Relaxed structures from a DFT study of Al in place of Hf paired with a vacancy of O at the 180° domain wall on (010) in polar orthorhombic (Pca21) HfO2

They can include metastable forms and reference structures, such as a clean host or a free molecule. Learned potentials proposed many of the starting structures, and made any amorphous part.

The defect with the wall at one place (AlHf55O111, charge +1), relaxed in r2SCAN+rVV10:
167
Lattice="5.0433 5.2312 0 -5.0433 5.2312 0 -0.0003 0.0004 35.0607" pbc="T T T"
O 1.183 1.251 0.222
O 1.183 6.482 0.222
O -1.339 6.601 0.223
O 3.704 6.601 0.223
Hf -0.038 2.797 1.148
Hf -2.56 5.051 1.146
Hf 2.483 5.051 1.146
Hf -0.038 8.028 1.148
O 1.835 3.282 2.113
O -0.688 4.562 2.113
O 4.355 4.562 2.113
O 1.835 8.514 2.113
O -0.668 1.944 2.885
O -3.191 5.898 2.885
O 1.852 5.897 2.885
O -0.668 7.176 2.885
Hf -0.003 0.171 3.834
Hf -0.003 5.402 3.834
Hf -2.525 7.669 3.832
Hf 2.518 7.668 3.832
O -1.267 3.845 4.803
O -3.789 3.99 4.803
O 1.254 3.99 4.803
O -1.266 9.076 4.803
O 1.263 1.377 5.221
O -1.259 6.457 5.22
O 3.784 6.458 5.222
O 1.263 6.608 5.221
Hf 0 2.779 6.161
Hf -2.522 5.051 6.159
Hf 2.522 5.051 6.161
Hf 0 8.011 6.162
O 1.839 3.294 7.159
O -0.685 4.533 7.159
O 4.36 4.534 7.161
O 1.839 8.526 7.161
O -0.662 1.925 7.894
O -3.188 5.905 7.89
O 1.858 5.903 7.892
O -0.665 7.152 7.89
Hf 0.026 0.16 8.846
Hf 0.022 5.388 8.845
Hf -2.5 7.658 8.843
Hf 2.546 7.666 8.847
O -1.243 3.831 9.841
O -3.762 3.995 9.835
O 1.279 3.981 9.834
O -1.24 9.059 9.836
O -1.225 6.44 10.238
O 3.82 6.439 10.246
O 1.297 6.601 10.241
O 1.3 1.373 10.254
Hf 0.029 2.768 11.186
Hf -2.49 5.049 11.19
Hf 2.553 5.031 11.16
Hf 0.03 7.996 11.173
O 1.865 3.289 12.205
O -0.658 4.525 12.191
O 1.87 8.518 12.172
O -0.674 9.742 12.21
O -0.624 1.907 12.921
O 1.889 5.893 12.897
O -0.639 7.154 12.901
O -3.164 5.9 12.955
Hf 2.554 7.623 13.841
Hf 0.043 0.138 13.867
Hf 0.098 5.382 13.85
Hf -2.462 7.657 13.887
O -1.219 3.793 14.836
O -3.74 3.944 14.809
O 1.315 3.975 14.888
O -1.205 9.026 14.953
O -1.17 6.402 15.197
O 3.834 6.395 15.242
O 1.324 6.63 15.272
O -3.697 6.537 15.392
Hf -2.389 4.955 16.032
Hf 0.018 2.707 16.266
Hf 2.576 5.053 16.267
Hf 0.031 8.016 16.279
O -3.23 3.461 17.239
O -0.727 4.457 17.221
O 1.777 3.253 17.252
O 4.327 4.496 17.411
O 1.684 5.997 17.849
O -0.984 7.016 17.798
O -0.727 1.783 17.9
Hf -0.067 5.431 18.901
Hf 2.513 7.675 18.885
Al 4.821 5.376 19.032
Hf -2.504 7.854 18.982
O -1.324 3.857 19.82
O -3.919 4.126 19.768
O 1.183 1.366 19.888
O 3.732 3.915 19.904
O 1.204 4.09 19.858
O 3.751 6.439 20.239
O 1.21 6.685 20.221
O -1.32 6.516 20.254
Hf -0.043 2.792 21.197
Hf -2.612 5.084 21.15
Hf -0.033 8.08 21.24
Hf 2.464 5.121 21.253
O 1.811 3.269 22.101
O -0.723 4.563 22.128
O 1.81 8.553 22.128
O 4.298 4.581 22.201
O -3.315 5.961 22.83
O -0.763 1.969 22.898
O 1.761 5.934 22.933
O -0.738 7.194 22.921
Hf -0.093 0.211 23.911
Hf -0.101 5.425 23.886
Hf -2.604 7.691 23.886
Hf 2.432 7.702 23.903
O 1.132 3.88 24.787
O -1.392 4.005 24.806
O 3.651 4.008 24.816
O 1.132 9.122 24.794
O 1.171 1.384 25.239
O -1.368 6.5 25.247
O 3.679 6.515 25.254
O 1.157 6.618 25.261
Hf -0.125 2.816 26.205
Hf -2.651 5.069 26.212
Hf 2.385 5.073 26.205
Hf -0.135 8.044 26.205
O -1.997 3.297 27.144
O 3.038 3.296 27.145
O 0.52 4.584 27.139
O 0.523 9.815 27.14
O 0.53 1.957 27.913
O -1.992 5.917 27.92
O 3.048 5.917 27.917
O 0.523 7.194 27.921
Hf -0.13 0.189 28.892
Hf -0.129 5.421 28.894
Hf -2.65 7.686 28.893
Hf 2.392 7.686 28.892
O 1.133 3.867 29.827
O -1.388 4.005 29.829
O 3.656 4.005 29.829
O 1.133 9.099 29.827
O 1.14 1.251 30.254
O 1.142 6.482 30.256
O -1.381 6.619 30.257
O 3.662 6.619 30.254
Hf -0.123 2.801 31.217
Hf -2.645 5.066 31.216
Hf 2.399 5.066 31.216
Hf -0.122 8.032 31.217
O -1.982 3.292 32.165
O 3.061 3.292 32.166
O 0.541 4.571 32.166
O 0.541 9.803 32.166
O 0.555 1.956 32.941
O -1.965 5.904 32.941
O 3.079 5.904 32.941
O 0.555 7.188 32.941
Hf -0.091 0.186 33.904
Hf -0.091 5.417 33.904
Hf -2.612 7.671 33.902
Hf 2.431 7.671 33.902
O -1.312 3.867 34.829
O -3.834 3.986 34.831
O 1.209 3.986 34.83
O -1.312 9.099 34.829
